Relaxed crystal structures

Nd2MgSe4 (Fd-3m), relaxed in r2SCAN+rVV10:
{"group": "Fd-3m", "origin": 2, "cell": {"a": 11.88}, "sites": [["Nd", "16c", 0, 0, 0], ["Mg", "8b", 0.375, 0.375, 0.375], ["Se", "32e", 0.248, 0.248, 0.248]]}

Ho2MgTe4 (Fd-3m), relaxed in r2SCAN+rVV10:
{"group": "Fd-3m", "origin": 2, "cell": {"a": 12.42}, "sites": [["Ho", "16c", 0, 0, 0], ["Mg", "8b", 0.375, 0.375, 0.375], ["Te", "32e", 0.2456, 0.2456, 0.2456]]}
